Relaxed structures: amorphous Si71Sr19La10 oxide

A learned potential made each cell by melting and quenching, and DFT then relaxed it at 0 K.

A cell of the glass, with its volume free (La4O65Si26Sr7), relaxed in r2SCAN+rVV10:
102
Lattice="11.4286 0 0 0 11.4286 0 0 0 11.4286" pbc="T T T"
Si 8.836 10.45 0.022
O 2.58 0.822 0.133
O 10.135 7.239 0.232
O 3.096 7.373 0.159
Si 6.001 9.324 0.22
O 9.064 0.601 0.384
O 8.382 3.112 0.591
Sr 6.826 5.688 0.606
Si 3.501 1.89 0.878
Si 1.484 3.856 0.915
O 4.451 5.246 1.132
O 6.332 8.033 1.071
O 5.108 10.381 1.151
O 6.696 1.185 1.301
O 0.136 3.094 1.264
Si 3.203 6.203 1.271
O 9.362 9.526 1.251
Si 8.242 1.711 1.379
O 1.766 5.405 1.359
Si 10.413 8.286 1.434
O 0.495 8.766 1.509
La 2.075 10.393 1.564
O 2.676 3.01 1.759
Si 5.669 0.222 2.085
O 4.339 1.215 2.124
O 3.305 7.049 2.702
O 10.036 7.466 2.833
O 8.817 1.652 2.87
Sr 4.639 3.884 3.245
O 6.199 5.85 3.274
Sr 5.602 8.615 3.283
O 0.862 11.413 3.346
O 3.311 9.714 3.408
O 6.231 11.065 3.444
Sr 11.082 2.276 3.632
Si 2.575 6.816 4.12
O 0.986 7.053 4.08
Si 10.942 7.724 4.137
O 10.978 9.295 4.415
O 3.006 5.325 4.618
O 8.398 5.499 4.748
Si 6.882 6.144 4.678
Si 0.403 10.663 4.686
Sr 7.769 0.94 4.941
O 6.056 2.741 4.901
O 0.793 3.918 4.888
Si 3.089 9.524 4.962
O 6.888 7.684 5.137
O 3.18 7.868 5.237
O 10.833 0.173 5.494
O 10.318 7.121 5.547
O 1.691 10.07 5.569
Si 1.965 4.499 5.721
O 4.371 10.079 5.739
O 6.068 5.23 5.873
O 9.813 2.203 6.041
Si 9.339 5.887 5.992
O 3.04 3.344 6.228
Si 6.374 3.616 6.184
O 10.179 4.674 6.577
O 7.802 3.324 6.81
O 4.147 1.012 6.866
O 1.951 5.619 6.916
Si 4.94 11.02 6.919
O 6.518 11.03 6.861
Si 10.729 1.107 6.977
O 8.428 6.46 7.245
Sr 7.594 8.853 7.179
Si 3.9 2.53 7.302
Si 9.407 3.373 7.297
O 0.881 1.073 7.377
O 5.284 3.394 7.412
Sr 0.604 7.625 7.538
La 4.278 5.941 7.554
O 9.802 11.337 7.786
O 5.423 8.004 7.859
O 10.274 2.346 8.253
O 4.246 10.363 8.3
O 0.339 9.763 8.548
O 3.271 2.5 8.809
O 8.974 4.3 8.76
Si 8.66 5.894 8.824
Si 4.533 8.853 8.874
O 3.111 7.972 8.963
La 2.004 0.19 9.145
O 10.103 6.715 9.083
Si 10.604 10.74 9.094
O 4.057 4.916 9.521
O 7.493 6.322 9.78
O 11.293 0.477 10.012
O 9.511 9.986 10.046
Si 3.486 3.551 10.101
O 0.918 7.249 10.08
O 5.128 9.005 10.332
Si 2.254 8.097 10.425
Si 10.945 6.473 10.49
La 10.264 2.795 10.611
O 2.193 9.658 10.688
O 2 3.636 10.776
O 11.106 4.94 10.765
O 4.394 2.702 11.187
O 7.27 10.195 11.177

A cell of the glass, with its volume free (La4O65Si26Sr7), relaxed in r2SCAN+rVV10:
102
Lattice="11.3746 0 0 0 11.3746 0 0 0 11.3746" pbc="T T T"
O 5.074 10.354 0.024
O 2.387 9.712 0.091
O 4.068 7.819 0.2
O 6.494 6.926 0.377
O 11.124 9.88 0.428
Si 10.868 0.079 0.511
La 5.38 1.2 0.507
O 4.417 5.258 0.471
Si 3.887 9.446 0.532
Sr 1.238 3.165 0.701
O 3.561 2.709 0.895
Si 5 6.711 0.921
Si 11.018 6.221 1.047
O 1.044 6.976 0.984
O 9.717 7.188 1.135
Si 4.313 3.95 1.536
O 8.61 9.426 1.751
O 5.77 3.476 2
O 10.475 0.307 2.088
O 10.949 5.014 2.117
O 7.529 0.586 2.195
O 3.773 9.575 2.223
La 1.238 9.031 2.293
O 4.759 6.842 2.516
Si 9.248 8.06 2.479
O 3.27 4.602 2.64
Si 7.727 10.453 2.673
O 4.86 0.609 2.816
O 6.283 9.675 2.813
O 11.192 2.653 2.892
Si 4.868 10.438 3.127
Si 10.363 4.042 3.296
O 10.636 8.392 3.279
Si 10.845 1.147 3.387
O 8.806 3.815 3.373
Si 3.614 5.997 3.409
O 8.201 7.426 3.499
La 6.952 2.451 3.773
O 2.336 6.85 3.771
O 0.762 0.401 4.045
O 8.348 10.346 4.221
O 9.665 1.192 4.494
O 11.095 4.566 4.641
O 4.674 5.597 4.593
Sr 6.039 7.751 4.706
O 4.697 9.985 4.703
O 2.115 9.363 4.913
Si 8.722 0.13 5.334
O 5.382 3.133 5.37
O 3.009 0.375 5.506
Si 1.46 0.793 5.476
O 1.388 2.404 5.539
Sr 9.345 8.152 5.59
Si 3.331 10.146 5.6
O 7.448 0.935 5.839
Si 4.663 4.477 5.776
La 1.542 7.302 6.017
O 3.076 4.401 6.185
Si 10.735 4.745 6.208
O 4 7.655 6.203
O 9.552 3.629 6.515
O 10.528 6.289 6.465
O 9.562 10.715 6.465
O 0.025 8.921 6.643
Si 1.931 3.377 6.704
O 0.692 0.153 6.755
O 7.239 8.149 6.801
O 5.45 5.211 7.018
O 0.697 4.351 7.098
O 3.648 9.948 7.223
Si 10.994 10.358 7.227
Si 3.923 8.332 7.654
O 2.484 2.443 7.894
Sr 6.323 0.83 8.047
Si 8.913 3.377 7.964
O 7.301 3.575 7.968
Si 5.941 4.406 8.322
Si 6.847 8.595 8.287
O 2.595 7.748 8.369
O 5.249 8.296 8.588
O 9.169 1.934 8.69
O 4.857 3.289 8.726
O 7.292 10.072 8.722
O 10.907 10.373 8.812
O 9.637 4.521 8.868
Si 3.358 2.783 9.27
O 7.651 7.593 9.437
O 6.142 5.445 9.532
Sr 1.822 11.071 9.577
O 3.727 1.338 9.885
O 2.517 3.931 10.016
Si 8.798 1.735 10.318
Sr 2.354 6.361 10.296
Sr 9.214 9.411 10.332
O 7.207 1.642 10.361
Si 7.157 6.368 10.381
Si 9.615 4.576 10.473
O 8.356 5.445 10.913
O 9.49 0.435 10.995
O 9.513 3.056 11.044
O 10.966 5.33 10.993
O 0.669 1.024 11.363

A cell of the glass, with its volume free (La4O65Si26Sr7), relaxed in r2SCAN+rVV10:
102
Lattice="11.1394 0 0 0 11.1394 0 0 0 11.1394" pbc="T T T"
O 0.457 3.445 0.221
O 1.826 0.644 0.287
O 8.953 3.143 0.318
La 9.271 9.505 0.348
O 8.966 5.623 0.499
Sr 6.009 1.728 0.59
O 3.143 6.689 0.749
Si 5.75 5.015 0.802
O 6.818 9.046 1.15
O 7.824 0.267 1.18
O 2.778 3.426 1.176
O 0.054 8.216 1.218
O 6.878 3.947 1.26
O 10.639 11.031 1.393
Si 0.944 0.526 1.623
Si 8.499 4.368 1.554
Si 1.2 3.515 1.804
O 0.704 5.153 1.931
O 4.91 5.412 2.136
Si 6.97 10.348 2.058
O 0.63 2.01 2.218
Si 3.732 6.579 2.224
O 4.371 8.018 2.54
O 5.555 11.039 2.534
O 7.728 5.686 2.734
O 9.227 7.91 2.733
O 9.235 3.675 2.784
Si 10.862 8.118 2.79
O 1.801 10.896 2.779
Sr 9.348 1.283 3.052
O 7.926 10.207 3.428
O 1.716 3.814 3.457
O 2.818 6.111 3.523
Si 1.199 5.428 3.559
O 0.459 6.948 3.582
Si 8.21 6.948 3.564
O 11.08 9.413 3.751
Sr 4.064 3.487 3.867
O 6.721 1.75 3.958
Si 5.615 0.59 4.08
O 7.025 7.913 4.19
Si 1.161 10.384 4.198
O 4.187 1.112 4.533
La 4.126 8.44 4.758
Si 7.38 9.445 4.792
Sr 7.952 3.775 4.852
O 9.079 6.366 4.862
O 0.519 0.483 5.036
O 5.915 10.273 4.952
O 0.459 5.153 5.116
O 2.338 9.767 5.098
O 9.596 2.083 5.377
O 5.701 4.448 5.517
Si 10.435 6.129 5.717
Si 10.814 1.425 6.141
O 8.171 9.331 6.129
O 3.412 3.364 6.305
O 0.01 7.469 6.285
Sr 2.797 0.964 6.495
O 5.222 7.543 6.568
Si 4.788 4.062 6.766
O 0.801 2.293 6.873
O 2.686 7.119 6.88
O 9.758 5.258 6.982
O 10.336 0.369 7.337
O 7.147 0.817 7.315
Si 1.188 7.633 7.404
Sr 1.557 4.375 7.6
Si 4.189 6.912 7.646
O 8.181 3.295 7.749
O 4.364 5.3 7.742
O 5.556 2.994 7.767
Sr 7.274 8.021 7.847
O 1.386 9.198 7.756
Si 6.942 2.282 8.038
Si 9.075 4.561 8.273
O 0.758 6.694 8.62
Si 7.185 0.018 8.785
Si 10.189 0.279 8.91
O 2.471 0.01 9.014
O 8.017 5.52 9.062
O 4.445 7.575 9.064
O 6.263 9.922 9.067
O 8.716 10.754 9.241
O 10.26 4.121 9.274
Si 1.532 9.799 9.259
O 6.924 1.538 9.529
O 11.129 10.275 9.623
O 10.35 1.621 9.773
O 2.39 4.723 9.902
O 3.381 2.253 9.997
O 8.441 7.779 10.11
O 2.151 8.832 10.347
Si 3.057 0.712 10.401
Si 8.003 6.314 10.536
Si 10.277 3.045 10.559
Si 3.243 3.708 10.756
La 1.077 6.515 10.919
O 4.835 4.107 10.957
La 4.647 8.738 11.007
O 4.36 11.126 10.958
O 6.44 6.236 11.099

A cell of the glass, with its volume free (La2O62Si26Sr7), relaxed in r2SCAN+rVV10:
97
Lattice="11.2093 0 0 0 11.2093 0 0 0 11.2093" pbc="T T T"
O 3.868 0.412 0.02
O 3.505 6.233 0.021
O 0.163 9.16 0.6
O 1.494 4.574 0.72
O 9.409 6.642 0.725
Si 1.584 8.582 1.008
O 11.01 2.671 1.109
Si 2.407 5.852 1.124
O 1.432 0.141 1.213
Si 2.847 0.79 1.209
O 2.728 2.404 1.349
Si 1.263 3.165 1.528
O 1.352 7.02 1.469
Si 6.465 9.658 1.541
O 9.295 11 1.552
O 4.875 9.301 1.724
Sr 5.625 2.149 2.096
Sr 9.011 4.373 2.192
Sr 9.653 8.425 2.238
O 6.732 11.162 2.194
O 8.045 2.15 2.395
O 5.922 4.745 2.404
O 3.288 5.528 2.448
O 7.273 8.586 2.373
O 2.287 9.171 2.424
Si 8.292 0.572 2.521
O 3.682 0.274 2.579
Si 3.759 9.829 2.751
O 1.344 3.45 3.155
Si 4.585 4.97 3.22
O 4.071 3.462 3.735
O 8.631 6.751 4.039
O 8.642 0.105 4.069
Si 2.503 3.346 4.267
O 3.996 9.504 4.299
O 4.607 5.955 4.576
O 11.015 7.764 4.622
Sr 6.528 7.89 4.593
O 10.483 5.087 4.854
Si 9.9 6.656 4.998
O 2.508 1.926 5.066
La 1.586 9.226 5.085
O 2.361 4.639 5.248
O 0.685 0.029 5.418
O 8.79 3.158 5.411
Si 7.82 0.059 5.462
O 6.859 1.486 5.548
O 6.734 10.111 5.517
O 0.107 2.662 5.571
Sr 4.653 0.247 5.694
Si 10.223 3.788 5.793
Si 3.501 5.65 5.781
Si 1.141 1.459 5.923
Si 7.504 2.789 6.334
O 6.578 4.109 6.302
O 2.755 7.016 6.295
O 9.453 6.76 6.62
O 8.848 0.134 6.73
O 2.994 10.334 6.793
O 4.274 5.015 7.014
O 10.105 4.286 7.364
O 1.537 1.705 7.458
Si 5.837 4.984 7.494
O 0.616 6.109 7.452
O 6.33 6.603 7.484
Si 10.255 5.89 7.721
Si 1.848 7.085 7.697
O 1.343 8.639 7.719
O 7.882 2.233 7.816
Si 8.796 0.9 8.19
Si 2.542 9.739 8.201
O 6.709 8.988 8.64
Si 2.073 1.315 8.932
O 10.137 1.351 8.905
O 3.67 1.684 8.932
O 6.056 4.332 8.871
Si 6.451 7.417 8.925
O 3.677 8.849 8.887
O 2.563 6.621 9.033
O 1.834 10.885 9.118
O 5.637 0.153 9.343
O 9.964 6.021 9.297
O 8.176 11.059 9.295
Si 6.795 10.278 9.632
Sr 10.667 3.504 9.889
O 7.603 6.809 9.89
O 5.15 7.182 9.858
Si 3.529 7.547 10.043
Si 4.729 1.278 10.12
O 1.284 1.986 10.124
Si 8.861 6.025 10.585
O 5.468 2.417 10.947
O 8.501 4.483 10.924
Sr 5.797 4.887 11.015
La 10.872 0.181 11.079
O 2.713 8.583 11.069
O 6.792 9.746 11.158

A cell of the glass, with its volume free (La4O65Si26Sr7), relaxed in r2SCAN+rVV10:
102
Lattice="11.4762 0 0 0 11.4762 0 0 0 11.4762" pbc="T T T"
Si 9.933 6.167 0.026
La 1.563 2.443 0.233
O 6.553 8.594 0.25
O 1.439 4.799 0.329
La 3.961 5.188 0.415
O 10 4.638 0.613
O 4.526 9.996 0.846
O 2.879 0.547 0.859
O 1.26 7.338 0.926
O 4.351 7.391 0.984
O 11.243 9.546 0.984
O 9.289 2.171 1.078
Sr 8.582 9.273 1.081
O 9.862 7.158 1.258
Si 5.354 8.594 1.293
Si 10.123 0.809 1.43
Si 0.901 8.67 1.712
Si 3.312 10.718 1.665
O 2.164 9.618 1.925
O 3.182 3.327 1.97
O 0.037 1.268 2.21
O 7.484 5.93 2.19
O 9.243 11.305 2.291
O 5.824 8.744 2.88
O 4.843 5.791 3.071
O 3.925 11.006 3.144
O 0.333 8.24 3.199
Si 6.452 5.659 3.352
La 9.47 6.465 3.429
Si 2.851 3.094 3.507
O 2.555 6.837 3.551
O 8.413 8.734 3.642
Si 0.464 1.38 3.807
O 1.261 2.821 3.815
O 6.562 4.136 3.896
Si 6.895 8.461 4.074
O 1.594 0.244 4.153
Si 3.662 5.848 4.171
Si 1.089 7.172 4.177
O 3.662 1.872 4.253
O 0.157 5.889 4.328
Si 3.209 0.278 4.374
O 9.173 4.294 4.517
O 3.127 4.366 4.464
O 6.782 6.853 4.498
Sr 8.941 11.349 4.725
O 10.759 1.442 4.842
O 7.656 1.915 4.84
Si 7.791 3.504 4.789
O 6.449 9.44 5.353
O 1.386 7.907 5.617
O 4.063 6.346 5.66
O 3.812 11.199 5.742
Sr 11.256 3.951 5.861
Sr 5.429 1.785 6.112
O 7.21 4.041 6.269
La 4.093 8.994 6.585
O 8.645 9.338 6.864
Si 7.127 9.756 6.909
Si 0.858 7.198 7.034
O 10.866 6.623 7.063
O 7.047 11.426 7.133
Si 3.532 5.843 7.193
O 1.887 5.909 7.186
O 2.091 2.555 7.645
O 3.986 4.344 7.596
Si 7.712 3.7 7.738
O 1.343 11.175 7.732
O 9.324 3.352 7.764
O 6.032 9.073 7.861
O 11.261 1.762 7.976
O 4.121 7.087 7.961
O 1.062 8.485 8.046
O 6.978 2.331 8.194
Si 1.302 1.254 8.287
O 4.415 1.772 8.281
Si 3.473 3.038 8.514
Si 7.336 0.755 8.603
Sr 9.503 7.892 8.577
Si 9.927 2.16 8.736
O 7.435 4.987 8.654
Si 1.665 9.869 8.702
O 8.963 0.881 8.808
O 3.273 9.765 8.805
O 6.57 0.139 9.808
O 1.715 1.178 9.82
Sr 4.824 7.989 9.976
O 3.307 3.405 10.091
O 0.942 10.04 10.143
Sr 4.26 0.288 10.183
O 10.215 2.841 10.192
Si 7.347 5.204 10.274
O 2.613 6.544 10.32
O 9.787 9.511 10.315
O 8.606 6.268 10.52
O 11.217 6.434 10.504
O 5.898 5.682 10.65
O 7.808 3.769 10.949
Si 11.039 10.219 10.974
Si 1.28 6.279 11.156
O 10.73 0.302 11.447
Si 9.282 3.331 11.462

A cell of the glass, with its volume free (La4O65Si26Sr7), relaxed in r2SCAN+rVV10:
102
Lattice="11.4413 0 0 0 11.4413 0 0 0 11.4413" pbc="T T T"
O 8.143 2.217 0.309
Sr 4.572 10.589 0.378
O 4.525 4.29 0.512
Sr 2.447 5.498 0.537
O 4.135 7.535 0.826
Si 9.604 2.404 0.887
O 7.498 4.867 0.926
O 10.38 0.986 1.02
Si 7.159 6.422 1.025
O 8.483 7.309 1.285
Si 10.177 10.835 1.258
O 8.747 10.196 1.43
La 10.13 5.535 1.516
O 5.645 2.446 1.94
Si 4.423 3.461 1.893
O 2.82 3.001 2.008
O 9.599 3.309 2.205
O 6.184 6.764 2.301
Si 4.892 7.79 2.265
O 0.938 5.797 2.445
O 5.409 9.271 2.399
O 11.035 10.516 2.608
O 1.604 0.688 3.028
Sr 7.449 3.621 3.168
O 4.569 4.522 3.194
Si 2.145 2.222 3.257
O 3.853 7.126 3.317
Sr 7.822 8.885 3.31
Si 0.343 11.369 3.739
O 0.869 3.079 3.765
O 9.002 5.786 3.757
Si 1.167 6.158 3.965
Si 4.046 5.726 4.133
O 1.216 7.775 4.18
O 3.383 2.086 4.31
O 10.893 1.046 4.548
O 2.516 5.499 4.697
O 9.81 3.541 4.752
Si 11.161 2.656 4.874
O 11.42 5.613 4.927
O 0.651 10.249 4.869
O 4.111 10.96 4.907
Si 9.808 5.188 5.015
O 5.146 5.953 5.286
Si 1.163 8.826 5.386
Si 3.462 0.958 5.463
O 8.199 9.249 5.594
O 5.11 8.58 5.781
Si 4.064 9.776 6
O 2.062 0.625 6.119
O 2.62 9.01 6.098
O 0.348 2.828 6.337
Si 5.409 7.104 6.439
O 9.441 5.443 6.535
O 4.548 1.451 6.596
O 0.279 8.239 6.594
O 9.326 1.516 7.041
O 6.849 7.036 7.038
Sr 1.113 4.958 7.084
Si 8.581 9.461 7.094
O 10.122 10.114 7.243
La 0.068 0.644 7.286
O 4.191 10.448 7.514
O 4.273 6.771 7.586
Si 4.381 0.603 7.967
Si 10.866 8.645 7.957
O 9.231 8.193 8.102
O 7.449 10.147 8.068
La 8.055 5.644 8.314
O 3.025 4.583 8.359
Si 8.967 2.013 8.504
O 3.056 1.119 8.736
Si 4.277 5.468 8.687
O 0.073 7.219 8.755
Sr 2.761 8.518 8.766
O 5.721 0.718 8.871
O 8.139 3.334 8.891
O 0.364 9.677 8.946
O 5.735 4.853 8.974
O 10.555 2.129 9.142
O 11.284 4.677 9.231
Si 7.048 11.214 9.249
O 8.301 0.79 9.361
Si 10.973 6.194 9.902
Si 11.372 3.226 9.997
O 4.767 8.844 10.02
O 3.891 6.395 10.052
O 1.061 0.384 10.166
Si 2.364 1.411 10.208
O 1.5 2.839 10.179
O 9.405 6.337 10.22
Si 0.798 10.24 10.468
O 6.783 10.54 10.652
La 6.341 3.119 10.835
Si 4.874 7.488 10.791
Sr 8.507 8.851 10.808
O 2.141 9.538 10.906
O 6.43 7.013 11.083
O 3.491 1.247 11.29
O 0.342 6.256 11.269
O 10.619 3.408 11.418
O 10.887 10.075 11.389
